Relaxed point defects in C5H4O2N4 (P-1)

Each is one defect in a periodic cell, named by the atoms that it adds and removes. Nearby atoms may have rearranged, and its site needn't be the most stable one. Unless it was free, the lattice is the bulk crystal's, which may come from another functional.

Ru in place of one N atom (C40H32N31O16Ru, charge +3), loosely relaxed in r2SCAN+rVV10:
120
Lattice="-5.779 7.8932 -0.0346 -2.1896 -2.4078 -10.9454 -8.8651 -7.5357 0.1986" pbc="T T T"
H -8.785 -7.481 -10.52
H -13.497 -1.017 -10.433
H -6.813 0.748 -10.376
H -5.82 -0.751 -10.264
H -12.831 0.597 -10.184
O -15.149 -2.43 -10.088
C -13.716 -0.032 -10.024
H -5.108 0.816 -9.909
C -6.03 0.226 -9.822
N -6.706 4.115 -9.667
N -11.414 -7.656 -9.61
Ru -7.833 -3.917 -9.559
N -9.685 -0.213 -9.626
O -7.21 -2.366 -9.462
O -6.073 3.072 -9.49
C -2.749 -1.204 -9.428
C -10.086 -1.233 -9.222
C -8.009 4.216 -9.114
O -7.308 -5.403 -9.039
C -2.993 -2.508 -8.979
C -9.675 -3.729 -8.864
C -10.456 -2.513 -8.803
C -13.99 -0.129 -8.578
N -8.61 3.187 -8.506
N -10.377 -4.742 -8.389
C -6.386 0.078 -8.403
N -11.634 -2.881 -8.265
N -4.092 -2.887 -8.267
H -9.561 -6.363 -8.19
H -7.726 1.766 -8.108
C -11.568 -4.223 -7.995
H -12.449 -2.173 -8.036
H -4.839 -2.218 -7.951
C -9.746 3.684 -7.995
N -8.983 -7.15 -7.833
H -12.691 -5.978 -7.765
N -13.453 -1.025 -7.75
N -7.21 0.926 -7.721
N -5.926 -0.888 -7.587
H -10.871 1.94 -7.582
C -12.593 -4.989 -7.301
H -13.545 -4.462 -7.238
C -10.686 2.93 -7.153
H -5.843 -4.422 -6.968
C -8.917 -7.476 -6.51
O -2.895 -0.76 -6.529
C -13.878 -0.703 -6.51
O -10.086 -0.617 -6.502
N -8.283 -3.38 -6.411
C -6.473 -0.642 -6.392
C -7.284 0.503 -6.433
H -12.23 -5.195 -6.279
N -6.826 4.159 -6.34
H -10.232 2.769 -6.165
C -9.524 -6.711 -5.5
C -8.885 -2.986 -5.492
O -12.647 -2.349 -5.549
C -7.412 4.718 -5.501
O -5.418 -2.395 -5.387
N -13.49 -1.452 -5.377
N -3.373 -0.504 -5.413
N -10.661 -0.397 -5.422
C -8.01 1.145 -5.424
N -6.234 -1.472 -5.262
O -4.152 0.435 -5.179
O -11.488 0.499 -5.228
N -10.038 -6.043 -4.697
N -8.624 1.673 -4.586
H -4.937 3.223 -4.622
H -6.422 -4.706 -4.383
C -9.57 -2.43 -4.405
C -8.055 5.37 -4.44
C -10.343 -1.257 -4.334
C -3.017 -1.345 -4.331
O -14.01 -1.169 -4.288
O -6.869 -1.221 -4.221
H -3.528 2.582 -3.733
C -4.511 3.04 -3.626
C -6.087 -4.908 -3.357
H -10.911 2.461 -3.441
N -8.034 4.908 -3.162
N -9.605 -2.929 -3.14
N -10.815 -1.056 -3.102
N -3.422 -1.103 -3.067
H -4.438 4.017 -3.135
H -5.964 -3.936 -2.87
C -5.435 2.187 -2.875
H -9.129 -3.812 -2.799
H -7.537 4.044 -2.845
C -7.113 -5.702 -2.666
H -11.99 0.228 -2.678
H -4.38 0.288 -2.724
N -5.202 0.922 -2.502
N -6.689 2.577 -2.499
C -10.351 -2.084 -2.372
N -12.784 0.861 -2.424
N -8.312 -5.236 -2.275
C -2.944 -2.118 -2.34
C -13.947 0.444 -1.852
C -6.338 0.45 -1.879
C -7.237 1.531 -1.922
C -8.959 -6.29 -1.763
O -10.94 -5.182 -1.529
C -14.223 -0.879 -1.481
O -9.251 2.534 -1.507
N -8.588 1.505 -1.421
N -5.586 5.557 -1.364
N -10.305 -6.216 -1.307
C -6.392 -0.702 -1.165
C -10.638 -2.288 -0.944
C -3.126 -2.339 -0.891
O -1.886 0.322 -0.913
O -8.97 0.426 -0.945
H -11.61 -2.789 -0.841
H -3.93 -3.067 -0.728
H -9.887 -2.922 -0.467
N -6.341 -1.659 -0.464
H -7.991 5.14 -0.487
H -3.354 -1.384 -0.412
H -10.719 -1.321 -0.444

Ru in place of one N atom (C40H32N31O16Ru, atomic moments summing to 0.9 μB), loosely relaxed in r2SCAN+rVV10:
120
Lattice="-5.779 7.8932 -0.0346 -2.1896 -2.4078 -10.9454 -8.8651 -7.5357 0.1986" pbc="T T T"
H -8.861 -6.903 -10.469
H -13.711 -0.544 -10.52
H -5.801 -0.725 -10.382
H -6.786 0.764 -10.446
H -12.906 0.982 -10.168
O -15.024 -2.308 -10.09
H -5.058 0.847 -10.069
C -13.836 0.421 -10.032
C -5.967 0.254 -9.933
O -7.762 -1.987 -9.611
N -10.333 -0.007 -9.613
O -5.939 3.157 -9.597
N -11.497 -7.59 -9.532
N -15.439 -3.322 -9.507
C -2.719 -1.16 -9.379
C -10.522 -1.108 -9.284
O -7.043 -4.766 -9.124
C -7.86 4.279 -9.122
C -2.875 -2.488 -8.953
C -10.732 -2.438 -8.884
C -9.831 -3.477 -8.757
Ru -7.855 -3.375 -8.6
C -14.087 0.256 -8.583
C -6.267 0.098 -8.496
N -8.433 3.204 -8.542
N -11.96 -2.909 -8.43
N -10.537 -4.532 -8.254
N -3.964 -2.928 -8.252
H -12.752 -2.233 -8.236
H -7.583 1.792 -8.16
H -10.059 -5.48 -8.096
H -4.061 1.574 -8.068
C -11.817 -4.171 -8.026
C -9.577 3.642 -8.022
H -4.725 -2.278 -7.949
N -13.599 -0.763 -7.851
N -8.997 -6.725 -7.807
N -7.072 0.938 -7.791
N -5.793 -0.871 -7.707
H -10.611 1.833 -7.653
C -12.793 -5.021 -7.328
H -13.746 -4.51 -7.213
C -10.481 2.818 -7.197
H -5.672 -4.602 -7.037
N -8.271 -3.214 -6.63
C -13.977 -0.483 -6.584
C -8.927 -7.181 -6.531
O -10.06 -0.667 -6.533
C -6.324 -0.636 -6.49
C -7.13 0.494 -6.501
O -2.73 -0.898 -6.356
H -12.399 -5.275 -6.338
H -10.041 2.68 -6.204
N -6.787 4.024 -6.167
O -12.851 -2.239 -5.661
C -8.814 -2.939 -5.631
O -5.354 -2.483 -5.584
C -9.522 -6.471 -5.476
N -13.636 -1.285 -5.488
C -7.876 1.082 -5.472
N -6.104 -1.508 -5.4
N -10.614 -0.469 -5.438
N -3.246 -0.639 -5.256
C -7.334 4.582 -5.304
O -11.407 0.452 -5.202
O -4.017 0.313 -5.049
N -10.045 -5.822 -4.66
N -8.509 1.551 -4.615
H -6.259 -4.766 -4.463
C -9.472 -2.489 -4.493
C -10.291 -1.363 -4.386
O -14.137 -0.998 -4.378
H -4.848 3.051 -4.367
O -6.688 -1.267 -4.331
C -2.954 -1.493 -4.169
C -7.988 5.228 -4.248
C -5.97 -4.891 -3.413
H -3.531 2.332 -3.419
H -10.759 2.549 -3.42
C -4.493 2.837 -3.352
N -9.433 -2.998 -3.219
N -10.724 -1.19 -3.132
H -5.937 -3.899 -2.953
N -8.021 4.757 -2.969
H -8.942 -3.88 -2.889
N -3.426 -1.263 -2.926
H -4.379 3.798 -2.843
C -6.971 -5.725 -2.717
H -11.802 0.221 -2.712
C -5.496 2.018 -2.641
H -7.532 3.875 -2.64
H -4.524 0.081 -2.532
N -12.599 0.847 -2.465
C -10.195 -2.2 -2.427
N -8.175 -5.302 -2.337
N -5.335 0.708 -2.309
N -6.713 2.438 -2.298
C -2.977 -2.277 -2.182
C -13.753 0.394 -1.893
C -8.794 -6.382 -1.813
C -6.505 0.26 -1.756
C -7.339 1.367 -1.77
O -10.773 -5.304 -1.488
C -13.979 -0.936 -1.507
O -9.319 2.471 -1.544
C -6.722 -1.066 -1.351
N -8.707 1.407 -1.4
N -5.3 5.501 -1.371
N -10.12 -6.34 -1.321
C -10.436 -2.437 -0.992
N -6.887 -2.175 -1.038
O -9.208 0.355 -0.97
H -11.386 -2.968 -0.867
O -1.681 0.179 -0.942
C -3.257 -2.476 -0.749
H -9.643 -3.044 -0.552
H -4.265 -2.886 -0.622
H -10.518 -1.481 -0.475
H -8.33 4.721 -0.327
H -3.225 -1.513 -0.235

Ru in place of one N atom (C40H32N31O16Ru, charge +2, atomic moments summing to 0.6 μB), loosely relaxed in r2SCAN+rVV10:
120
Lattice="-5.779 7.8932 -0.0346 -2.1896 -2.4078 -10.9454 -8.8651 -7.5357 0.1986" pbc="T T T"
H -13.727 -0.535 -10.555
H -8.918 -6.921 -10.479
H -6.682 0.714 -10.512
H -5.683 -0.773 -10.41
H -12.956 1.006 -10.186
O -14.919 -2.373 -10.056
C -13.873 0.421 -10.055
H -4.973 0.801 -10.067
C -5.885 0.204 -9.966
O -5.888 3.076 -9.601
N -11.387 -7.627 -9.518
N -15.372 -3.394 -9.513
N -10.553 0.107 -9.542
C -2.624 -1.205 -9.392
O -8.017 -1.58 -9.245
C -10.752 -1.003 -9.245
C -7.807 4.216 -9.163
O -7.325 -4.496 -9.113
C -2.802 -2.537 -8.989
C -10.931 -2.337 -8.863
C -9.943 -3.38 -8.677
C -14.104 0.222 -8.613
N -8.406 3.145 -8.599
Ru -8 -3.084 -8.519
N -12.095 -2.873 -8.451
C -6.232 0.051 -8.54
N -3.903 -2.964 -8.302
H -12.917 -2.217 -8.258
N -10.529 -4.456 -8.194
H -7.549 1.765 -8.221
H -9.569 -5.971 -8.103
C -9.548 3.599 -8.086
C -11.842 -4.143 -8.015
H -4.65 -2.314 -7.987
H -12.819 -5.98 -7.87
N -13.633 -0.772 -7.856
N -8.992 -6.781 -7.799
N -7.035 0.906 -7.842
H -10.696 1.842 -7.783
N -5.778 -0.928 -7.736
H -4.898 2.958 -7.419
C -12.778 -5.023 -7.332
C -10.502 2.799 -7.292
H -5.658 -4.557 -7.105
C -13.998 -0.485 -6.585
C -7.107 0.469 -6.556
C -8.942 -7.198 -6.5
N -8.292 -3.164 -6.546
O -10.13 -0.737 -6.494
C -6.31 -0.678 -6.528
O -2.725 -0.87 -6.39
H -12.361 -5.271 -6.344
H -10.078 2.595 -6.302
N -6.787 4.046 -6.235
O -12.856 -2.246 -5.691
O -5.35 -2.517 -5.589
C -9.526 -6.464 -5.458
C -8.851 -2.926 -5.544
N -13.636 -1.301 -5.485
C -7.857 1.068 -5.532
N -6.1 -1.544 -5.419
N -10.652 -0.486 -5.392
C -7.347 4.582 -5.366
N -3.25 -0.629 -5.288
O -11.42 0.45 -5.173
O -4.031 0.315 -5.078
N -10.032 -5.792 -4.652
N -8.496 1.539 -4.68
H -6.259 -4.738 -4.381
C -9.501 -2.495 -4.406
O -6.702 -1.286 -4.366
O -14.117 -1.013 -4.379
H -4.876 3.032 -4.428
C -10.315 -1.358 -4.313
C -7.997 5.22 -4.3
C -2.955 -1.491 -4.207
H -3.535 2.386 -3.452
H -10.774 2.526 -3.351
C -4.516 2.856 -3.407
C -5.974 -4.89 -3.333
N -9.449 -2.988 -3.129
N -10.733 -1.166 -3.067
N -3.403 -1.257 -2.957
N -8.015 4.749 -3.024
H -5.915 -3.905 -2.859
H -4.45 3.833 -2.917
H -8.954 -3.879 -2.793
C -6.997 -5.711 -2.654
C -5.49 2.018 -2.682
H -7.529 3.865 -2.696
H -4.473 0.102 -2.555
H -11.842 0.237 -2.633
N -12.641 0.859 -2.401
N -8.204 -5.278 -2.288
C -10.203 -2.177 -2.349
N -5.291 0.719 -2.324
N -6.714 2.421 -2.326
C -2.948 -2.276 -2.221
C -8.841 -6.353 -1.774
C -13.809 0.416 -1.845
C -7.298 1.352 -1.76
C -6.435 0.258 -1.735
O -10.813 -5.252 -1.487
C -14.05 -0.916 -1.472
O -9.301 2.407 -1.479
N -5.376 5.516 -1.355
N -10.176 -6.294 -1.302
N -8.651 1.37 -1.331
C -6.617 -1.044 -1.249
C -10.455 -2.398 -0.916
O -1.757 0.233 -0.926
H -11.388 -2.96 -0.801
C -3.196 -2.475 -0.781
N -6.775 -2.117 -0.82
O -9.099 0.322 -0.822
H -4.146 -3.004 -0.643
H -9.647 -2.974 -0.457
H -10.585 -1.436 -0.421
H -8.182 4.823 -0.357
H -3.266 -1.503 -0.292

Ru in place of one N atom (C40H32N31O16Ru, charge -2, atomic moments summing to 0.8 μB), loosely relaxed in r2SCAN+rVV10:
120
Lattice="-5.779 7.8932 -0.0346 -2.1896 -2.4078 -10.9454 -8.8651 -7.5357 0.1986" pbc="T T T"
H -6.044 -0.966 -10.595
H -6.926 0.595 -10.616
H -8.629 -6.982 -10.422
H -13.526 -0.638 -10.414
H -5.205 0.531 -10.217
H -12.657 0.879 -10.203
O -7.813 -2.498 -10.127
C -6.158 0.003 -10.113
C -13.595 0.36 -9.98
N -9.983 0.15 -9.801
N -8.284 -3.507 -9.567
O -14.829 -2.392 -9.557
N -11.343 -7.691 -9.427
O -7.665 -4.567 -9.401
C -10.14 -0.944 -9.433
C -2.635 -1.254 -9.278
N -6.491 4.109 -9.314
O -5.91 3.019 -9.205
C -9.6 -3.41 -9.064
C -10.363 -2.252 -8.984
C -2.863 -2.573 -8.863
C -7.842 4.189 -8.906
C -6.47 -0.163 -8.681
N -10.223 -4.445 -8.467
C -13.798 0.277 -8.518
N -4.054 -3.006 -8.351
N -8.509 3.117 -8.43
N -11.483 -2.627 -8.295
H -7.686 1.599 -8.307
H -9.356 -5.969 -8.156
H -4.877 -2.369 -8.162
C -9.723 3.562 -8.106
C -11.361 -3.944 -7.986
H -12.233 -1.927 -8.008
N -7.211 0.724 -7.974
H -10.868 1.791 -7.997
N -6.014 -1.13 -7.885
N -8.809 -6.778 -7.788
N -13.197 -0.596 -7.699
H -12.494 -5.683 -7.565
H -5.977 -4.619 -7.5
C -10.797 2.756 -7.488
C -12.317 -4.69 -7.144
H -13.258 -4.154 -7.035
C -7.222 0.337 -6.664
C -6.475 -0.832 -6.644
C -8.718 -7.1 -6.447
N -8.308 -3.531 -6.361
O -2.858 -0.675 -6.428
C -13.608 -0.284 -6.442
H -10.556 2.549 -6.44
O -9.87 -0.485 -6.238
N -6.562 4.532 -6.177
H -11.881 -4.83 -6.149
C -7.801 1.135 -5.67
O -5.326 -2.528 -5.646
C -9.478 -6.489 -5.455
N -6.161 -1.607 -5.518
C -8.855 -3.155 -5.401
O -12.393 -1.967 -5.411
N -13.185 -0.981 -5.341
N -3.385 -0.417 -5.33
C -7.21 4.994 -5.328
O -4.219 0.485 -5.151
N -10.295 -0.416 -5.053
N -8.278 1.872 -4.906
H -6.724 -4.84 -4.781
N -10.158 -5.98 -4.653
O -11.044 0.595 -4.652
O -6.716 -1.309 -4.44
C -9.452 -2.63 -4.252
H -4.809 3.118 -4.258
C -7.979 5.546 -4.296
C -3.037 -1.236 -4.231
O -13.649 -0.544 -4.168
C -10.015 -1.367 -4.119
C -6.575 -4.719 -3.703
H -5.495 -4.739 -3.536
H -6.963 -3.743 -3.397
C -4.631 2.907 -3.198
H -3.683 2.376 -3.103
C -7.207 -5.849 -2.973
N -9.571 -3.28 -3.037
N -3.591 -1.075 -3.01
N -8.048 5.031 -3.032
Ru -12.237 0.302 -2.931
N -10.47 -1.231 -2.819
H -4.571 3.864 -2.675
H -7.606 4.105 -2.721
H -4.882 0.167 -2.579
C -5.755 2.118 -2.644
H -8.897 -4.737 -2.443
N -5.687 0.796 -2.38
N -6.973 2.595 -2.389
N -8.336 -5.614 -2.293
C -3.114 -2.082 -2.274
C -10.162 -2.436 -2.215
H -10.06 -0.29 -2.161
C -7.726 1.531 -1.985
C -6.934 0.375 -1.943
O -9.661 2.776 -1.902
N -9.067 1.672 -1.748
C -8.802 -6.716 -1.605
C -13.717 0.094 -1.626
C -7.186 -0.931 -1.536
O -10.78 -5.626 -1.328
O -9.765 0.604 -1.304
N -1.228 0.883 -1.288
C -5.188 6.384 -1.29
N -7.344 -2.028 -1.164
H -4.409 -2.96 -0.865
C -3.496 -2.358 -0.878
N -5.33 5.288 -0.899
C -10.475 -2.642 -0.785
H -11.527 -2.925 -0.665
O -1.664 -0.076 -0.594
H -9.85 -3.422 -0.352
H -3.689 -1.42 -0.361
H -8.492 4.976 -0.395
H -10.331 -1.705 -0.238

Co in place of one N atom (C40CoH32N31O16, atomic moments summing to 1.8 μB), loosely relaxed in r2SCAN+rVV10:
120
Lattice="-5.779 7.8932 -0.0346 -2.1896 -2.4078 -10.9454 -8.8651 -7.5357 0.1986" pbc="T T T"
H -5.878 -0.662 -10.47
H -6.893 0.81 -10.496
H -8.685 -6.915 -10.42
O -7.528 -2.215 -10.36
H -13.504 -0.535 -10.431
H -12.734 1.019 -10.085
C -6.089 0.285 -9.974
C -13.653 0.437 -9.961
H -5.187 0.905 -10.03
O -15.042 -2.249 -9.933
N -9.988 0.127 -9.623
N -6.603 4.26 -9.575
N -11.504 -7.599 -9.528
C -2.794 -1.167 -9.392
O -5.947 3.224 -9.422
C -10.22 -0.963 -9.284
Co -7.778 -3.282 -9.224
O -7.043 -4.678 -9.141
C -7.927 4.292 -9.078
C -2.98 -2.495 -8.983
C -9.576 -3.391 -8.895
C -10.446 -2.288 -8.889
C -6.434 0.054 -8.558
C -13.924 0.262 -8.521
N -8.502 3.213 -8.51
N -10.221 -4.466 -8.399
N -4.098 -2.956 -8.344
N -11.612 -2.743 -8.334
H -7.663 1.794 -8.152
H -9.411 -5.896 -8.07
H -4.9 -2.335 -8.093
H -12.415 -2.11 -8.102
C -9.689 3.625 -8.069
C -11.444 -4.055 -8.034
H -12.475 -5.879 -7.792
N -6.016 -0.975 -7.812
N -13.451 -0.728 -7.76
N -7.184 0.909 -7.815
N -8.883 -6.764 -7.741
H -10.706 1.805 -7.715
C -12.422 -4.895 -7.317
H -13.408 -4.434 -7.281
C -10.617 2.8 -7.269
H -5.822 -4.634 -7.154
C -6.51 -0.743 -6.577
C -8.887 -7.21 -6.451
O -2.743 -0.958 -6.5
C -13.902 -0.476 -6.513
C -7.251 0.43 -6.54
O -10.08 -0.772 -6.4
H -12.075 -5.056 -6.289
H -10.209 2.677 -6.258
N -6.708 4.013 -6.241
N -8.27 -3.688 -6.113
O -5.443 -2.539 -5.67
O -12.816 -2.263 -5.609
N -6.229 -1.597 -5.486
C -7.943 1.059 -5.497
C -9.574 -6.577 -5.406
N -13.596 -1.318 -5.419
N -3.3 -0.709 -5.416
C -7.31 4.55 -5.402
C -8.871 -3.152 -5.272
N -10.628 -0.512 -5.315
O -4.096 0.224 -5.236
O -11.407 0.435 -5.132
N -10.17 -6.053 -4.555
N -8.538 1.589 -4.648
H -4.827 2.979 -4.504
H -6.355 -4.744 -4.372
O -6.781 -1.347 -4.402
C -8.008 5.188 -4.369
C -3.002 -1.55 -4.319
O -14.132 -1.06 -4.327
C -9.569 -2.514 -4.238
C -10.337 -1.356 -4.218
H -3.535 2.322 -3.483
C -4.511 2.807 -3.469
H -10.849 2.518 -3.36
C -6.048 -4.896 -3.331
N -3.477 -1.304 -3.081
N -8.03 4.742 -3.08
N -10.809 -1.105 -2.979
H -4.438 3.784 -2.984
H -5.988 -3.911 -2.86
N -9.593 -2.956 -2.947
C -5.522 1.986 -2.77
H -4.589 0.028 -2.745
H -7.533 3.875 -2.729
C -7.059 -5.714 -2.632
H -9.097 -3.822 -2.601
H -11.893 0.223 -2.619
N -5.391 0.658 -2.509
N -12.695 0.857 -2.378
N -6.711 2.426 -2.36
C -3.006 -2.29 -2.314
N -8.26 -5.28 -2.25
C -10.343 -2.093 -2.212
C -6.543 0.221 -1.919
C -13.854 0.412 -1.806
C -7.344 1.351 -1.845
C -8.886 -6.357 -1.73
C -6.774 -1.109 -1.533
O -9.29 2.483 -1.493
O -10.838 -5.232 -1.393
C -14.075 -0.915 -1.41
N -8.674 1.417 -1.369
N -10.218 -6.294 -1.26
N -5.38 5.52 -1.27
N -6.954 -2.213 -1.215
C -3.279 -2.458 -0.874
O -1.823 0.216 -0.934
O -9.144 0.388 -0.853
C -10.626 -2.263 -0.774
H -4.217 -3.003 -0.734
H -11.541 -2.85 -0.647
H -3.386 -1.476 -0.414
H -8.262 4.872 -0.419
H -9.811 -2.79 -0.271
H -10.785 -1.288 -0.313

Co in place of one N atom (C40CoH32N31O16, charge +2, atomic moments summing to 2.1 μB), loosely relaxed in r2SCAN+rVV10:
120
Lattice="-5.779 7.8932 -0.0346 -2.1896 -2.4078 -10.9454 -8.8651 -7.5357 0.1986" pbc="T T T"
H -5.806 -0.549 -10.514
H -6.741 0.982 -10.516
H -8.722 -6.886 -10.365
H -13.358 -0.365 -10.437
O -7.651 -2.289 -10.177
C -5.977 0.395 -9.997
H -5.043 0.967 -10.016
H -12.788 1.245 -9.982
O -14.87 -2.099 -9.91
N -10.106 0.391 -9.931
C -13.634 0.551 -9.913
C -10.264 -0.705 -9.577
N -11.43 -7.485 -9.479
C -2.709 -1.066 -9.381
N -15.27 -3.109 -9.307
N -8.07 -2.978 -9.264
O -14.577 -4.106 -9.069
C -10.395 -2.009 -9.074
C -7.751 4.421 -9.057
C -2.863 -2.41 -9.007
C -9.41 -2.954 -8.864
O -7.325 -3.767 -8.576
C -6.351 0.146 -8.599
C -13.914 0.264 -8.494
N -8.303 3.311 -8.533
N -3.997 -2.937 -8.444
N -11.489 -2.498 -8.419
H -4.858 -2.388 -8.263
H -12.358 -1.887 -8.214
C -9.535 3.651 -8.174
H -9.579 -6.132 -8.067
H -7.397 2.008 -8.135
N -9.863 -3.953 -8.046
N -6.13 -0.98 -7.924
H -10.42 1.75 -7.927
C -11.16 -3.663 -7.81
N -6.969 1.081 -7.81
N -8.977 -6.87 -7.703
N -13.36 -0.686 -7.742
H -12.117 -5.525 -7.579
H -5.702 -4.772 -7.494
C -10.465 2.742 -7.473
C -12.083 -4.548 -7.078
H -13.089 -4.134 -7.037
Co -8.213 -3.957 -6.726
C -6.607 -0.744 -6.679
C -7.141 0.545 -6.581
O -2.901 -0.982 -6.495
C -13.856 -0.508 -6.495
C -8.965 -7.341 -6.411
O -9.745 -1.078 -6.358
H -10.18 2.649 -6.419
H -11.72 -4.713 -6.058
O -6.513 -2.945 -6.127
N -6.656 4.136 -6.148
N -6.693 -1.733 -5.714
O -12.63 -2.206 -5.59
C -7.863 1.151 -5.543
N -13.475 -1.322 -5.392
N -3.469 -0.726 -5.416
C -9.68 -6.776 -5.347
N -10.376 -0.753 -5.338
O -4.276 0.2 -5.254
C -7.322 4.638 -5.334
C -9.029 -3.606 -5.204
O -11.097 0.235 -5.233
N -8.518 1.618 -4.703
N -10.263 -6.262 -4.48
O -6.957 -1.477 -4.537
H -4.863 2.94 -4.46
H -6.497 -4.827 -4.363
C -3.164 -1.55 -4.307
O -14.007 -1.085 -4.301
C -8.095 5.239 -4.329
C -9.579 -2.896 -4.201
C -10.22 -1.617 -4.194
H -3.628 2.244 -3.387
H -10.921 2.439 -3.438
C -4.587 2.763 -3.413
C -6.131 -5.001 -3.344
N -3.676 -1.317 -3.081
N -10.663 -1.29 -3.01
N -8.122 4.808 -3.033
H -6.063 -4.025 -2.852
N -9.67 -3.29 -2.879
H -4.506 3.736 -2.921
C -5.644 1.969 -2.753
H -4.747 -0.012 -2.716
H -7.623 3.944 -2.686
C -7.091 -5.855 -2.615
H -11.834 0.162 -2.572
H -9.178 -4.18 -2.504
N -5.542 0.639 -2.483
N -6.839 2.436 -2.389
C -3.173 -2.27 -2.294
N -12.663 0.732 -2.338
N -8.307 -5.479 -2.221
C -10.296 -2.337 -2.19
C -6.721 0.222 -1.935
C -7.504 1.369 -1.899
C -8.878 -6.571 -1.675
C -13.795 0.241 -1.74
O -9.449 2.521 -1.61
C -6.961 -1.088 -1.491
N -8.845 1.454 -1.462
O -10.86 -5.505 -1.352
N -1.345 0.992 -1.387
C -13.952 -1.084 -1.311
N -7.137 -2.168 -1.09
N -5.199 5.353 -1.141
C -3.504 -2.456 -0.868
O -9.343 0.441 -0.926
H -4.447 -3.009 -0.795
C -10.602 -2.405 -0.761
O -1.77 -0.029 -0.823
H -11.604 -2.84 -0.649
H -3.637 -1.48 -0.397
H -8.506 4.87 -0.387
H -10.627 -1.402 -0.335
H -9.888 -3.046 -0.24

Co in place of one N atom (C40CoH32N31O16, charge -1, atomic moments summing to 2.8 μB), loosely relaxed in r2SCAN+rVV10:
120
Lattice="-5.779 7.8932 -0.0346 -2.1896 -2.4078 -10.9454 -8.8651 -7.5357 0.1986" pbc="T T T"
O -7.471 -2.225 -10.572
H -6.065 -0.694 -10.483
H -13.551 -0.527 -10.463
H -6.934 0.856 -10.451
H -8.705 -6.885 -10.445
H -5.199 0.809 -10.058
H -12.76 1.025 -10.113
C -6.146 0.268 -9.975
C -13.681 0.448 -9.995
O -15.083 -2.271 -9.947
N -9.883 0.113 -9.649
N -6.63 4.242 -9.571
N -11.573 -7.643 -9.54
Co -7.617 -3.393 -9.412
C -2.853 -1.21 -9.395
O -5.966 3.211 -9.407
C -10.073 -0.989 -9.316
C -7.95 4.262 -9.065
O -7.002 -4.845 -8.973
C -3.02 -2.537 -8.975
C -9.424 -3.403 -8.931
C -10.287 -2.313 -8.914
C -6.46 0.033 -8.556
C -13.944 0.284 -8.553
N -8.508 3.186 -8.478
N -10.095 -4.469 -8.395
N -11.475 -2.754 -8.351
N -4.127 -3.004 -8.321
H -9.415 -5.773 -8.103
H -4.94 -2.393 -8.082
H -12.282 -2.142 -8.137
H -7.687 1.769 -8.134
C -11.318 -4.054 -8.04
C -9.698 3.583 -8.03
N -8.901 -6.736 -7.775
H -12.392 -5.866 -7.834
N -6.028 -0.994 -7.815
N -13.462 -0.716 -7.805
N -7.202 0.885 -7.801
H -10.639 1.745 -7.626
C -12.326 -4.889 -7.348
H -13.306 -4.413 -7.341
C -10.592 2.752 -7.205
H -5.82 -4.731 -7.134
C -6.51 -0.768 -6.575
C -13.905 -0.462 -6.556
C -8.89 -7.19 -6.492
O -2.747 -0.97 -6.491
C -7.254 0.403 -6.528
O -10.066 -0.777 -6.362
H -12.02 -5.061 -6.311
H -10.182 2.68 -6.192
N -6.725 4.005 -6.217
N -8.237 -3.729 -5.999
O -5.418 -2.544 -5.666
O -12.824 -2.247 -5.639
N -6.213 -1.609 -5.482
N -13.603 -1.295 -5.461
C -7.935 1.028 -5.476
C -9.565 -6.573 -5.43
N -3.302 -0.707 -5.41
C -7.316 4.558 -5.38
N -10.631 -0.514 -5.288
C -8.87 -3.163 -5.202
O -4.099 0.23 -5.241
O -11.41 0.436 -5.113
N -10.149 -6.078 -4.552
N -8.525 1.558 -4.623
H -4.836 2.959 -4.513
H -6.346 -4.722 -4.374
O -6.755 -1.358 -4.392
O -14.135 -1.032 -4.364
C -8.011 5.205 -4.35
C -3.008 -1.536 -4.304
C -9.588 -2.51 -4.193
C -10.358 -1.355 -4.185
H -3.564 2.316 -3.463
C -4.536 2.807 -3.471
C -6.045 -4.86 -3.33
H -10.84 2.568 -3.343
N -3.492 -1.289 -3.07
N -8.039 4.762 -3.061
N -10.836 -1.097 -2.95
H -4.461 3.793 -3.005
H -6.004 -3.87 -2.867
N -9.62 -2.944 -2.9
C -5.558 2.003 -2.766
H -4.643 0.042 -2.728
H -7.54 3.889 -2.708
C -7.053 -5.684 -2.633
H -9.11 -3.799 -2.552
H -11.883 0.249 -2.627
N -5.449 0.671 -2.517
N -12.687 0.886 -2.39
N -6.736 2.46 -2.352
C -3.023 -2.274 -2.298
N -8.255 -5.256 -2.249
C -10.371 -2.078 -2.174
C -6.598 0.253 -1.912
C -13.848 0.437 -1.827
C -7.385 1.39 -1.838
C -8.882 -6.336 -1.743
C -6.849 -1.079 -1.545
O -9.314 2.539 -1.512
O -10.836 -5.224 -1.398
C -14.065 -0.895 -1.444
N -8.714 1.462 -1.379
N -10.219 -6.289 -1.281
N -7.063 -2.193 -1.29
N -5.367 5.536 -1.316
O -1.823 0.208 -0.982
C -3.306 -2.439 -0.862
O -9.215 0.436 -0.884
H -4.246 -2.982 -0.725
C -10.643 -2.234 -0.733
H -11.552 -2.826 -0.591
H -3.428 -1.458 -0.404
H -8.299 4.884 -0.397
H -10.803 -1.256 -0.28
H -9.818 -2.746 -0.232
